Relaxed crystal structures

Ir2Sb2TeS (P21), relaxed in r2SCAN+rVV10:
{"group": "P2_1", "cell": {"a": 6.251, "b": 6.262, "c": 6.271, "beta": 86.75}, "sites": [["Ir", "2a", 0.0159, 0, 0.7448], ["Ir", "2a", 0.4975, 0.9883, 0.2627], ["Te", "2a", 0.3703, 0.3694, 0.1338], ["S", "2a", 0.6306, 0.6133, 0.3745], ["Sb", "2a", 0.1308, 0.6218, 0.6161], ["Sb", "2a", 0.8775, 0.3715, 0.8793]]}

RuIrSbTeS2 (P21), relaxed in r2SCAN+rVV10:
{"group": "P2_1", "cell": {"a": 6.04, "b": 6.045, "c": 6.046, "beta": 89.12}, "sites": [["Ir", "2a", 0.0137, 0.018, 0.7618], ["Ru", "2a", 0.4862, 0.9911, 0.2641], ["Te", "2a", 0.3799, 0.381, 0.1278], ["S", "2a", 0.6187, 0.6237, 0.3693], ["Sb", "2a", 0.1258, 0.6267, 0.6269], ["S", "2a", 0.8842, 0.3892, 0.8659]]}

IrOsSbTeS2 (P21), relaxed in r2SCAN+rVV10:
{"group": "P2_1", "cell": {"a": 6.046, "b": 6.046, "c": 6.045, "beta": 89.17}, "sites": [["Ir", "2a", 0.0149, 0.018, 0.7622], ["Os", "2a", 0.4866, 0.9895, 0.2651], ["Te", "2a", 0.3779, 0.3792, 0.127], ["S", "2a", 0.6172, 0.6235, 0.3712], ["Sb", "2a", 0.1248, 0.6272, 0.6259], ["S", "2a", 0.8823, 0.3886, 0.8639]]}

RhOsSbTeS2 (P21), relaxed in r2SCAN+rVV10:
{"group": "P2_1", "cell": {"a": 6.053, "b": 6.044, "c": 6.042, "beta": 89.42}, "sites": [["Rh", "2a", 0.0156, 0.018, 0.7617], ["Os", "2a", 0.4892, 0.99, 0.2649], ["Te", "2a", 0.3771, 0.3799, 0.1281], ["S", "2a", 0.6145, 0.6237, 0.373], ["Sb", "2a", 0.1214, 0.6268, 0.6267], ["S", "2a", 0.8786, 0.3882, 0.8619]]}

IrOsSbTeS2 (P21), no spin, relaxed in r2SCAN+rVV10:
{"group": "P2_1", "cell": {"a": 6.047, "b": 6.046, "c": 6.057, "beta": 88.7}, "sites": [["Os", "2a", 0.0172, 0.018, 0.7646], ["Ir", "2a", 0.4875, 0.9878, 0.265], ["Te", "2a", 0.371, 0.3805, 0.1293], ["S", "2a", 0.6262, 0.6203, 0.3646], ["Sb", "2a", 0.1198, 0.6278, 0.6228], ["S", "2a", 0.889, 0.3863, 0.8702]]}

IrOsSbTeSeS (P21), relaxed in r2SCAN+rVV10:
{"group": "P2_1", "cell": {"a": 6.132, "b": 6.123, "c": 6.125, "beta": 88.43}, "sites": [["Ir", "2a", 0.0143, 0.014, 0.7542], ["Os", "2a", 0.4932, 0.9937, 0.2653], ["Te", "2a", 0.3782, 0.3803, 0.1292], ["S", "2a", 0.6178, 0.6256, 0.3727], ["Sb", "2a", 0.1283, 0.6306, 0.6209], ["Se", "2a", 0.8795, 0.3869, 0.8682]]}

IrOsSbTeS2 (Pca21), relaxed in r2SCAN+rVV10:
{"group": "Pca2_1", "cell": {"a": 6.052, "b": 12.074, "c": 6.056}, "sites": [["Os", "4a", 0.5134, 0.1329, 0.988], ["Te", "4a", 0.3781, 0.0682, 0.3704], ["S", "4a", 0.6222, 0.1871, 0.6148], ["Ir", "4a", 0.5097, 0.634, 0.9884], ["Sb", "4a", 0.3801, 0.5666, 0.3712], ["S", "4a", 0.6156, 0.688, 0.6072]]}

IrOsSbTeSeS (Pca21), relaxed in r2SCAN+rVV10:
{"group": "Pca2_1", "cell": {"a": 6.126, "b": 12.246, "c": 6.13}, "sites": [["Os", "4a", 0.5144, 0.1291, 0.988], ["Te", "4a", 0.3771, 0.0678, 0.37], ["S", "4a", 0.624, 0.1855, 0.6166], ["Ir", "4a", 0.5019, 0.6325, 0.9985], ["Sb", "4a", 0.3774, 0.5632, 0.3754], ["Se", "4a", 0.6176, 0.6887, 0.616]]}

IrOsSbTeSeS (Pc), no spin, relaxed in r2SCAN+rVV10:
{"group": "Pc", "cell": {"a": 6.14, "b": 6.118, "c": 6.126, "beta": 88.54}, "sites": [["Os", "2a", 0.495, 0.7334, 0.487], ["Ir", "2a", 0.9865, 0.2586, 0.5032], ["Te", "2a", 0.3739, 0.1318, 0.374], ["S", "2a", 0.6135, 0.3776, 0.6161], ["Sb", "2a", 0.8668, 0.8692, 0.6204], ["Se", "2a", 0.115, 0.6258, 0.3741]]}

IrOsSbTeS2 (Pca21), no spin, relaxed in r2SCAN+rVV10:
{"group": "Pca2_1", "cell": {"a": 6.056, "b": 12.101, "c": 6.06}, "sites": [["Os", "4a", 0.517, 0.133, 0.988], ["Te", "4a", 0.3769, 0.0704, 0.3716], ["S", "4a", 0.6254, 0.1936, 0.6211], ["Ir", "4a", 0.4882, 0.618, 0.0176], ["S", "4a", 0.3829, 0.558, 0.3965], ["Sb", "4a", 0.6166, 0.6779, 0.6287]]}

IrOsSbTeSeS (Pc), relaxed in r2SCAN+rVV10:
{"group": "Pc", "cell": {"a": 6.14, "b": 6.118, "c": 6.127, "beta": 88.54}, "sites": [["Os", "2a", 0.495, 0.7334, 0.487], ["Ir", "2a", 0.9865, 0.2586, 0.5032], ["Te", "2a", 0.3739, 0.1318, 0.374], ["S", "2a", 0.6135, 0.3776, 0.6162], ["Sb", "2a", 0.8669, 0.8691, 0.6203], ["Se", "2a", 0.115, 0.6258, 0.3741]]}

IrOsSbTeSeS (Pc), relaxed in r2SCAN:
{"group": "Pc", "cell": {"a": 6.162, "b": 6.138, "c": 6.146, "beta": 88.57}, "sites": [["Os", "2a", 0.495, 0.7339, 0.487], ["Ir", "2a", 0.9868, 0.2582, 0.5021], ["Te", "2a", 0.374, 0.1319, 0.3735], ["S", "2a", 0.6131, 0.3775, 0.6155], ["Sb", "2a", 0.867, 0.8691, 0.6194], ["Se", "2a", 0.1148, 0.6259, 0.3736]]}
